Relaxed structures: P4/nmm SmSF(001) on Fm-3m Na2S(110)

6 cells of SmSF(001) on 3 of Na2S(110), with [100] along [1-1-2]; the film is strained by +2.6% and −3.3% in the plane and +0.6% along its normal. The learned potential PET-MAD placed the film on the substrate, for up to three pairs of terminations. DFT then relaxed up to 6 Å on each side of the interface, with the rest of the substrate held and the rest of the film rigid, and the same atoms of each slab alone.

The interface (36 F, 48 Na, 60 S and 36 Sm atoms), relaxed in r2SCAN+rVV10:
180
Lattice="4.5791 6.4759 0 -9.1583 6.4759 0 0 0 50.4" pbc="T T F"
Na 0.003 1.747 6.615
S -2.285 3.237 6.643
Na -4.575 4.723 6.621
Na 0.004 4.723 6.621
Na -4.576 8.223 6.615
Na 0.003 8.223 6.615
S -6.864 9.713 6.643
S -2.285 9.713 6.643
Na -4.575 11.199 6.621
S 0 0.001 8.796
S -4.579 6.477 8.796
S 0 6.477 8.796
Na -2.289 1.627 8.875
Na -2.29 4.849 8.873
Na 2.289 4.849 8.873
Na -6.868 8.103 8.875
Na -2.289 8.103 8.875
Na -2.29 11.325 8.873
Na 0 1.619 11.144
S -2.29 3.238 11.144
S 2.29 3.238 11.144
Na -4.579 4.857 11.144
Na 0 4.857 11.144
Na -4.579 8.095 11.144
Na 0 8.095 11.144
S -2.29 9.714 11.144
Na -4.579 11.333 11.144
S 0 0 13.434
Na -2.29 1.619 13.434
Na -6.869 4.857 13.434
Na -2.29 4.857 13.434
Na 2.29 4.857 13.434
S -4.579 6.476 13.434
S 0 6.476 13.434
Na -6.869 8.095 13.434
Na -2.29 8.095 13.434
Na 0 1.619 15.723
S -2.29 3.238 15.723
S 2.29 3.238 15.723
Na -4.579 4.857 15.723
Na 0 4.857 15.723
Na -4.579 8.095 15.723
Na 0 8.095 15.723
S -2.29 9.714 15.723
Na -4.579 11.333 15.723
S 0 0 18.013
Na -2.29 1.619 18.013
Na -6.869 4.857 18.013
Na -2.29 4.857 18.013
Na 2.29 4.857 18.013
S -4.579 6.476 18.013
S 0 6.476 18.013
Na -6.869 8.095 18.013
Na -2.29 8.095 18.013
Na -4.595 4.808 20.186
Na -4.566 8.148 20.184
Na 0.045 1.683 20.306
Na -0.05 4.8 20.312
Na -0.053 8.053 20.331
S -2.292 9.716 20.327
Na -4.533 11.379 20.331
S -2.322 3.139 20.36
S 2.316 3.342 20.36
S -4.584 6.478 22.22
Na -6.646 8.09 22.544
Na -6.787 4.909 22.609
Na -2.519 4.866 22.55
S -0.143 6.315 22.608
S -9.026 6.646 22.6
Na -2.379 8.045 22.606
Na 2.321 4.976 22.684
Na 2.247 7.979 22.676
S -0.013 3.25 25.064
S -0.806 8.81 25.129
S -3.804 10.64 25.132
S 2.279 6.491 25.25
S -3.099 5.355 25.277
Sm -0.403 6.026 25.347
Sm -8.777 6.949 25.331
S -6.083 7.621 25.275
Sm -5.771 4.896 26.315
Sm -3.414 8.079 26.312
Sm -2.639 2.729 26.415
Sm 2.614 3.772 26.417
F -1.114 1.621 27.709
F -4.251 3.811 27.749
F 1.082 4.886 27.701
F -7.282 5.924 27.709
F -1.903 7.054 27.709
F -4.935 9.165 27.75
F 1.562 2.25 27.819
F -1.589 4.254 27.819
F -4.593 6.488 27.766
F 0.782 7.666 27.769
F -2.303 9.727 27.761
F -5.391 11.787 27.772
Sm -0.015 3.251 29.297
Sm -3.027 5.429 29.337
Sm 2.275 6.49 29.262
Sm -6.16 7.551 29.337
Sm -0.78 8.611 29.335
Sm -3.828 10.844 29.335
S 0.367 0.553 30.182
S -2.686 2.712 30.182
S 2.656 3.791 30.182
S -5.739 4.871 30.182
S -0.396 5.95 30.182
S -3.449 8.109 30.182
S -0.014 3.252 32.209
S -3.066 5.411 32.209
S 2.276 6.49 32.209
S -6.119 7.57 32.209
S -0.777 8.649 32.209
S -3.829 10.807 32.209
Sm 0.368 0.554 33.07
Sm -2.685 2.712 33.07
Sm 2.657 3.791 33.07
Sm -5.738 4.871 33.07
Sm -0.396 5.95 33.07
Sm -3.448 8.109 33.07
F -1.16 1.63 34.603
F -4.213 3.789 34.603
F 1.129 4.868 34.603
F -7.266 5.948 34.603
F -1.923 7.027 34.603
F -4.976 9.186 34.603
F 1.513 2.173 34.684
F -1.54 4.332 34.684
F 3.803 5.411 34.684
F -4.592 6.49 34.684
F 0.75 7.57 34.684
F -2.303 9.729 34.684
Sm -0.015 3.252 36.215
Sm -3.067 5.411 36.215
Sm 2.275 6.49 36.215
Sm -6.12 7.57 36.215
Sm -0.778 8.649 36.215
Sm -3.831 10.808 36.215
S 0.367 0.553 37.077
S -2.686 2.712 37.077
S 2.656 3.791 37.077
S -5.739 4.871 37.077
S -0.396 5.95 37.077
S -3.449 8.109 37.077
S -0.014 3.252 39.104
S -3.066 5.411 39.104
S 2.276 6.49 39.104
S -6.119 7.57 39.104
S -0.777 8.649 39.104
S -3.829 10.807 39.104
Sm 0.366 0.553 39.907
Sm -2.687 2.711 39.907
Sm 2.655 3.791 39.907
Sm -5.74 4.87 39.907
Sm -0.397 5.949 39.907
Sm -3.45 8.108 39.907
F -1.156 1.635 41.407
F -4.209 3.794 41.407
F 1.134 4.873 41.407
F -7.261 5.952 41.407
F -1.919 7.032 41.407
F -4.972 9.19 41.407
F 1.519 2.183 41.48
F -1.534 4.341 41.48
F 3.808 5.42 41.48
F -4.587 6.5 41.48
F 0.756 7.579 41.48
F -2.297 9.738 41.48
Sm -0.009 3.26 42.96
Sm -3.062 5.419 42.96
Sm 2.28 6.498 42.96
Sm -6.115 7.578 42.96
Sm -0.772 8.657 42.96
Sm -3.825 10.816 42.96
S 0.372 0.564 43.891
S -2.68 2.722 43.891
S 2.662 3.802 43.891
S -5.733 4.881 43.891
S -0.391 5.96 43.891
S -3.443 8.119 43.891

The strained slab of P4/nmm SmSF(001) alone (36 F, 36 S and 36 Sm atoms), relaxed in r2SCAN+rVV10:
108
Lattice="4.5791 6.4759 0 -9.1583 6.4759 0 0 0 32" pbc="T T F"
S -0.02 3.256 6.612
S -3.073 5.415 6.611
S 2.27 6.494 6.612
S -6.126 7.574 6.612
S -0.783 8.652 6.611
S -3.836 10.811 6.612
Sm 0.361 0.558 7.562
Sm -2.691 2.717 7.562
Sm 2.651 3.797 7.562
Sm -5.744 4.875 7.563
Sm -0.402 5.955 7.562
Sm -3.455 8.113 7.563
F -1.165 1.637 9.1
F 1.506 2.177 9.148
F -4.218 3.796 9.1
F -1.546 4.335 9.148
F 1.125 4.875 9.1
F 3.796 5.415 9.148
F -7.27 5.954 9.1
F -4.599 6.494 9.148
F -1.928 7.034 9.1
F 0.743 7.573 9.148
F -4.981 9.193 9.1
F -2.31 9.732 9.148
Sm -0.02 3.256 10.685
Sm -3.073 5.415 10.685
Sm 2.269 6.494 10.685
Sm -6.126 7.573 10.685
Sm -0.783 8.652 10.686
Sm -3.836 10.811 10.685
S 0.361 0.558 11.542
S -2.691 2.716 11.542
S 2.651 3.796 11.542
S -5.744 4.875 11.542
S -0.402 5.954 11.542
S -3.455 8.113 11.542
S -0.019 3.257 13.569
S -3.072 5.415 13.569
S 2.271 6.495 13.569
S -6.125 7.574 13.569
S -0.782 8.653 13.569
S -3.835 10.812 13.569
Sm 0.362 0.558 14.43
Sm -2.691 2.716 14.43
Sm 2.652 3.796 14.43
Sm -5.743 4.875 14.43
Sm -0.401 5.954 14.43
Sm -3.454 8.113 14.43
F -1.166 1.635 15.963
F 1.508 2.178 16.044
F -4.218 3.793 15.963
F -1.545 4.336 16.044
F 1.124 4.873 15.963
F 3.797 5.415 16.044
F -7.271 5.952 15.963
F -4.598 6.495 16.044
F -1.929 7.031 15.963
F 0.745 7.574 16.044
F -4.982 9.19 15.963
F -2.308 9.733 16.044
Sm -0.02 3.257 17.575
Sm -3.073 5.415 17.575
Sm 2.269 6.495 17.575
Sm -6.126 7.574 17.575
Sm -0.783 8.653 17.575
Sm -3.836 10.812 17.575
S 0.361 0.558 18.436
S -2.691 2.716 18.436
S 2.651 3.796 18.436
S -5.744 4.875 18.436
S -0.402 5.954 18.436
S -3.455 8.113 18.436
S -0.019 3.257 20.464
S -3.072 5.415 20.464
S 2.271 6.495 20.464
S -6.125 7.574 20.464
S -0.782 8.653 20.464
S -3.835 10.812 20.464
Sm 0.36 0.557 21.267
Sm -2.692 2.716 21.267
Sm 2.65 3.795 21.267
Sm -5.745 4.874 21.267
Sm -0.403 5.954 21.267
Sm -3.456 8.112 21.267
F -1.161 1.639 22.767
F 1.513 2.187 22.84
F -4.214 3.798 22.767
F -1.539 4.345 22.84
F 1.128 4.877 22.767
F 3.803 5.425 22.84
F -7.267 5.957 22.767
F -4.592 6.504 22.84
F -1.925 7.036 22.767
F 0.75 7.583 22.84
F -4.977 9.194 22.767
F -2.303 9.742 22.84
Sm -0.015 3.265 24.32
Sm -3.067 5.423 24.32
Sm 2.275 6.503 24.32
Sm -6.12 7.582 24.32
Sm -0.778 8.661 24.32
Sm -3.831 10.82 24.32
S 0.367 0.568 25.251
S -2.686 2.727 25.251
S 2.656 3.806 25.251
S -5.739 4.885 25.251
S -0.396 5.964 25.251
S -3.449 8.123 25.251
